Relaxed structures from a DFT study of SiMe4 adsorbed on bare RuAl(110)

They can include metastable forms and reference structures, such as a clean host or a free molecule. Learned potentials proposed many of the starting structures, and made any amorphous part.

A slab (Al32C4H12Ru32Si), relaxed in r2SCAN+rVV10 with the first 32 atoms held:
81
Lattice="11.9071 0 0 -5.9535 8.4196 0 0 0 27" pbc="T T F"
Al 1.488 0 5
Al 4.465 0 5
Al 7.442 0 5
Al 10.419 0 5
Ru 0 2.105 5
Ru 2.977 2.105 5
Ru 5.954 2.105 5
Ru 8.93 2.105 5
Al -1.488 4.21 5
Al 1.488 4.21 5
Al 4.465 4.21 5
Al 7.442 4.21 5
Ru -2.977 6.315 5
Ru 0 6.315 5
Ru 2.977 6.315 5
Ru 5.954 6.315 5
Ru 0 0 7.105
Ru 2.977 0 7.105
Ru 5.954 0 7.105
Ru 8.93 0 7.105
Al -1.488 2.105 7.105
Al 1.488 2.105 7.105
Al 4.465 2.105 7.105
Al 7.442 2.105 7.105
Ru -2.977 4.21 7.105
Ru 0 4.21 7.105
Ru 2.977 4.21 7.105
Ru 5.954 4.21 7.105
Al -4.465 6.315 7.105
Al -1.488 6.315 7.105
Al 1.488 6.315 7.105
Al 4.465 6.315 7.105
Al 1.489 0.001 9.187
Al 4.465 0.004 9.186
Al 7.442 0.001 9.188
Ru -0.003 2.107 9.189
Ru 2.974 2.111 9.191
Ru 5.957 2.111 9.192
Ru 8.933 2.108 9.19
Al -1.488 4.21 9.185
Al 1.494 4.21 9.201
Al 4.466 4.21 9.227
Al 7.436 4.21 9.201
Ru -2.974 6.312 9.189
Ru -0.003 6.312 9.191
Ru 2.973 6.309 9.19
Ru 5.957 6.31 9.189
Al 4.466 8.417 9.184
Ru 2.977 0.001 11.285
Ru 5.95 0.001 11.282
Al 1.478 2.098 11.275
Al 4.464 2.109 11.265
Al 7.453 2.093 11.277
Al 10.42 2.1 11.289
Ru -2.961 4.21 11.279
Ru -0.015 4.212 11.28
Ru 2.951 4.209 11.346
Ru 5.98 4.205 11.348
Al -4.459 6.321 11.272
Al -1.489 6.323 11.291
Al 1.483 6.324 11.277
Al 4.467 6.304 11.253
Ru 2.985 8.417 11.282
Ru 5.949 8.418 11.285
H 5.939 4.751 13.339
H 2.985 4.722 13.357
H 2.983 3.07 14.106
H 5.978 3.093 14.083
C 2.968 4.141 14.314
C 5.983 4.164 14.293
H 4.453 7.032 14.453
H 6.94 4.423 14.748
H 2.013 4.388 14.784
Si 4.478 4.694 15.281
C 4.466 6.555 15.438
H 3.585 6.905 15.983
H 5.352 6.917 15.966
H 4.507 2.781 16.864
C 4.498 3.869 16.959
H 3.618 4.146 17.545
H 5.383 4.161 17.53

A slab (Al32C4H12Ru32Si), relaxed in r2SCAN+rVV10 with the first 32 atoms held:
81
Lattice="11.9071 0 0 -5.9535 8.4196 0 0 0 27" pbc="T T F"
Al 1.488 0 5
Al 4.465 0 5
Al 7.442 0 5
Al 10.419 0 5
Ru 0 2.105 5
Ru 2.977 2.105 5
Ru 5.954 2.105 5
Ru 8.93 2.105 5
Al -1.488 4.21 5
Al 1.488 4.21 5
Al 4.465 4.21 5
Al 7.442 4.21 5
Ru -2.977 6.315 5
Ru 0 6.315 5
Ru 2.977 6.315 5
Ru 5.954 6.315 5
Ru 0 0 7.105
Ru 2.977 0 7.105
Ru 5.954 0 7.105
Ru 8.93 0 7.105
Al -1.488 2.105 7.105
Al 1.488 2.105 7.105
Al 4.465 2.105 7.105
Al 7.442 2.105 7.105
Ru -2.977 4.21 7.105
Ru 0 4.21 7.105
Ru 2.977 4.21 7.105
Ru 5.954 4.21 7.105
Al -4.465 6.315 7.105
Al -1.488 6.315 7.105
Al 1.488 6.315 7.105
Al 4.465 6.315 7.105
Al 1.488 0.001 9.187
Al 4.465 0.004 9.186
Al 7.442 0.001 9.188
Ru -0.003 2.108 9.189
Ru 2.975 2.111 9.191
Ru 5.957 2.112 9.192
Ru 8.933 2.108 9.19
Al -1.488 4.21 9.185
Al 1.495 4.21 9.202
Al 4.465 4.21 9.228
Al 7.436 4.211 9.202
Ru -2.974 6.312 9.189
Ru -0.003 6.312 9.19
Ru 2.973 6.309 9.19
Ru 5.957 6.31 9.19
Al 4.466 8.417 9.184
Ru 2.977 0.002 11.285
Ru 5.95 0.002 11.282
Al 1.478 2.097 11.274
Al 4.465 2.109 11.264
Al 7.453 2.093 11.277
Al 10.419 2.1 11.289
Ru -2.961 4.21 11.279
Ru -0.016 4.212 11.279
Ru 2.951 4.209 11.348
Ru 5.98 4.206 11.348
Al -4.459 6.322 11.273
Al -1.49 6.324 11.291
Al 1.482 6.324 11.276
Al 4.467 6.304 11.254
Ru 2.985 8.417 11.282
Ru 5.949 8.418 11.285
H 2.996 4.747 13.347
H 5.94 4.742 13.348
H 2.968 3.079 14.07
H 5.969 3.078 14.076
C 2.96 4.147 14.293
C 5.975 4.146 14.296
H 4.469 7.022 14.503
H 2.004 4.397 14.757
H 6.931 4.398 14.76
Si 4.467 4.668 15.284
C 4.468 6.525 15.479
H 3.585 6.871 16.022
H 5.351 6.87 16.022
H 4.464 2.721 16.823
C 4.465 3.806 16.943
H 3.582 4.078 17.527
H 5.346 4.076 17.529

A slab (Al32C4H12Ru32Si), relaxed in r2SCAN+rVV10 with the first 32 atoms held:
81
Lattice="11.9071 0 0 -5.9535 8.4196 0 0 0 27" pbc="T T F"
Al 1.488 0 5
Al 4.465 0 5
Al 7.442 0 5
Al 10.419 0 5
Ru 0 2.105 5
Ru 2.977 2.105 5
Ru 5.954 2.105 5
Ru 8.93 2.105 5
Al -1.488 4.21 5
Al 1.488 4.21 5
Al 4.465 4.21 5
Al 7.442 4.21 5
Ru -2.977 6.315 5
Ru 0 6.315 5
Ru 2.977 6.315 5
Ru 5.954 6.315 5
Ru 0 0 7.105
Ru 2.977 0 7.105
Ru 5.954 0 7.105
Ru 8.93 0 7.105
Al -1.488 2.105 7.105
Al 1.488 2.105 7.105
Al 4.465 2.105 7.105
Al 7.442 2.105 7.105
Ru -2.977 4.21 7.105
Ru 0 4.21 7.105
Ru 2.977 4.21 7.105
Ru 5.954 4.21 7.105
Al -4.465 6.315 7.105
Al -1.488 6.315 7.105
Al 1.488 6.315 7.105
Al 4.465 6.315 7.105
Al 4.465 0.002 9.184
Ru -0.003 2.107 9.189
Ru 2.974 2.109 9.189
Ru 5.957 2.11 9.189
Ru 8.933 2.107 9.19
Al -1.489 4.21 9.185
Al 1.494 4.209 9.201
Al 4.465 4.209 9.226
Al 7.437 4.21 9.201
Ru -2.974 6.312 9.189
Ru -0.003 6.311 9.19
Ru 2.974 6.308 9.193
Ru 5.956 6.309 9.192
Al -4.466 8.419 9.187
Al 1.489 8.419 9.188
Al 4.465 8.416 9.187
Ru 2.982 0.001 11.284
Ru 5.945 0.002 11.282
Al 1.483 2.098 11.271
Al 4.464 2.115 11.251
Al 7.448 2.094 11.277
Al 10.42 2.096 11.291
Ru -2.962 4.207 11.28
Ru -0.015 4.209 11.279
Ru 2.951 4.213 11.347
Ru 5.979 4.21 11.343
Al -4.456 6.322 11.276
Al -1.489 6.318 11.289
Al 1.478 6.326 11.279
Al 4.466 6.31 11.268
Ru 2.98 8.418 11.283
Ru 5.953 8.418 11.286
H 2.997 3.654 13.332
H 5.962 3.707 13.361
H 2.955 5.288 14.122
H 5.943 5.328 14.167
C 2.95 4.213 14.303
C 5.965 4.251 14.34
H 4.496 1.343 14.36
H 1.991 3.939 14.748
H 6.917 3.995 14.809
Si 4.453 3.651 15.277
C 4.475 1.785 15.362
H 3.589 1.398 15.871
H 5.355 1.42 15.898
H 4.405 5.494 16.943
C 4.42 4.402 16.989
H 3.535 4.079 17.541
H 5.299 4.105 17.565

A slab (Al32C4H12Ru32Si), relaxed in rev-vdW-DF2 with the first 32 atoms held:
81
Lattice="11.9714 0 0 -5.9857 8.465 0 0 0 27.1458" pbc="T T F"
Al 1.496 0 5.027
Al 4.489 0 5.027
Al 7.482 0 5.027
Al 10.475 0 5.027
Ru 0 2.116 5.027
Ru 2.993 2.116 5.027
Ru 5.986 2.116 5.027
Ru 8.978 2.116 5.027
Al -1.496 4.233 5.027
Al 1.496 4.233 5.027
Al 4.489 4.233 5.027
Al 7.482 4.233 5.027
Ru -2.993 6.349 5.027
Ru 0 6.349 5.027
Ru 2.993 6.349 5.027
Ru 5.986 6.349 5.027
Ru 0 0 7.143
Ru 2.993 0 7.143
Ru 5.986 0 7.143
Ru 8.978 0 7.143
Al -1.496 2.116 7.143
Al 1.496 2.116 7.143
Al 4.489 2.116 7.143
Al 7.482 2.116 7.143
Ru -2.993 4.233 7.143
Ru 0 4.233 7.143
Ru 2.993 4.233 7.143
Ru 5.986 4.233 7.143
Al -4.489 6.349 7.143
Al -1.496 6.349 7.143
Al 1.496 6.349 7.143
Al 4.489 6.349 7.143
Al 1.496 0 9.232
Al 4.49 0.002 9.229
Al 7.482 0 9.232
Ru -0.002 2.119 9.239
Ru 2.99 2.12 9.238
Ru 5.989 2.121 9.239
Ru 8.98 2.119 9.24
Al -1.497 4.233 9.228
Al 1.501 4.232 9.24
Al 7.478 4.234 9.24
Ru -2.991 6.347 9.239
Ru -0.002 6.346 9.24
Ru 2.991 6.345 9.241
Ru 5.987 6.346 9.241
Al 4.489 8.463 9.23
Al 4.489 4.232 9.259
Ru 2.997 0 11.328
Ru 5.981 0 11.327
Al 4.489 2.122 11.339
Ru -2.981 4.232 11.323
Ru -0.012 4.231 11.322
Ru 2.996 8.464 11.326
Ru 5.983 8.464 11.328
Al 1.492 2.108 11.359
Al 7.487 2.107 11.362
Al 10.475 2.11 11.373
Ru 2.972 4.231 11.37
Ru 6.007 4.231 11.37
Al 4.489 6.344 11.352
Al -4.484 6.356 11.361
Al -1.496 6.353 11.373
Al 1.491 6.357 11.363
H 3.033 3.919 13.456
H 5.96 3.946 13.466
H 4.517 1.415 14.387
C 2.966 4.314 14.51
C 6.007 4.344 14.519
H 2.917 5.412 14.469
H 6.032 5.442 14.475
H 2.015 3.935 14.914
H 6.962 3.987 14.934
C 4.508 1.813 15.416
Si 4.489 3.691 15.428
H 3.618 1.402 15.92
H 5.398 1.419 15.93
C 4.477 4.346 17.191
H 4.466 5.447 17.205
H 3.59 3.993 17.738
H 5.368 4.012 17.744

A slab (Al32C4H12Ru32Si), relaxed in vdW-DF2 with the first 32 atoms held:
81
Lattice="12.2309 0 0 -6.1155 8.6486 0 0 0 27.7344" pbc="T T F"
Al 1.528 0 5.136
Al 4.586 0 5.136
Al 7.644 0 5.136
Al 10.702 0 5.136
Ru 0 2.162 5.136
Ru 3.058 2.162 5.136
Ru 6.116 2.162 5.136
Ru 9.173 2.162 5.136
Al -1.529 4.324 5.136
Al 1.529 4.324 5.136
Al 4.586 4.324 5.136
Al 7.644 4.324 5.136
Ru -3.058 6.487 5.136
Ru 0 6.487 5.136
Ru 3.058 6.487 5.136
Ru 6.116 6.487 5.136
Ru 0 0 7.298
Ru 3.058 0 7.298
Ru 6.116 0 7.298
Ru 9.173 0 7.298
Al -1.528 2.162 7.298
Al 1.529 2.162 7.298
Al 4.586 2.162 7.298
Al 7.644 2.162 7.298
Ru -3.058 4.324 7.298
Ru 0 4.324 7.298
Ru 3.058 4.324 7.298
Ru 6.116 4.324 7.298
Al -4.586 6.487 7.298
Al -1.528 6.487 7.298
Al 1.529 6.487 7.298
Al 4.586 6.487 7.298
Al 1.529 0 9.431
Al 4.587 0.002 9.43
Al 7.644 0 9.432
Al 10.702 0 9.43
Ru -0.001 2.164 9.437
Ru 3.056 2.165 9.436
Ru 6.118 2.165 9.436
Ru 9.175 2.164 9.437
Al -1.529 4.325 9.429
Al 1.532 4.325 9.436
Al 4.587 4.325 9.446
Al 7.642 4.325 9.436
Ru -3.056 6.486 9.437
Ru -0.001 6.485 9.438
Ru 3.056 6.485 9.438
Ru 6.116 6.485 9.438
Ru 3.06 0 11.58
Ru 6.113 -0.001 11.579
Ru 9.176 0 11.579
Ru 12.229 0.001 11.58
Al 1.526 2.156 11.605
Al 4.587 2.163 11.586
Al 7.648 2.155 11.606
Al 10.702 2.16 11.615
Ru -3.052 4.325 11.576
Ru -0.005 4.324 11.576
Ru 3.047 4.322 11.6
Ru 6.127 4.323 11.6
Al -4.583 6.493 11.605
Al -1.528 6.488 11.615
Al 1.526 6.493 11.608
Al 4.587 6.486 11.598
H 3.067 4.223 14.082
H 6.137 4.263 14.069
H 4.651 1.56 14.772
C 6.145 4.501 15.148
C 3.056 4.45 15.163
H 6.174 5.592 15.238
H 2.988 5.538 15.264
H 2.14 4.014 15.572
H 7.08 4.103 15.554
C 4.65 1.871 15.822
Si 4.617 3.758 15.994
H 3.777 1.414 16.298
H 5.543 1.446 16.29
C 4.618 4.237 17.828
H 4.601 5.323 17.953
H 3.745 3.829 18.345
H 5.511 3.859 18.335
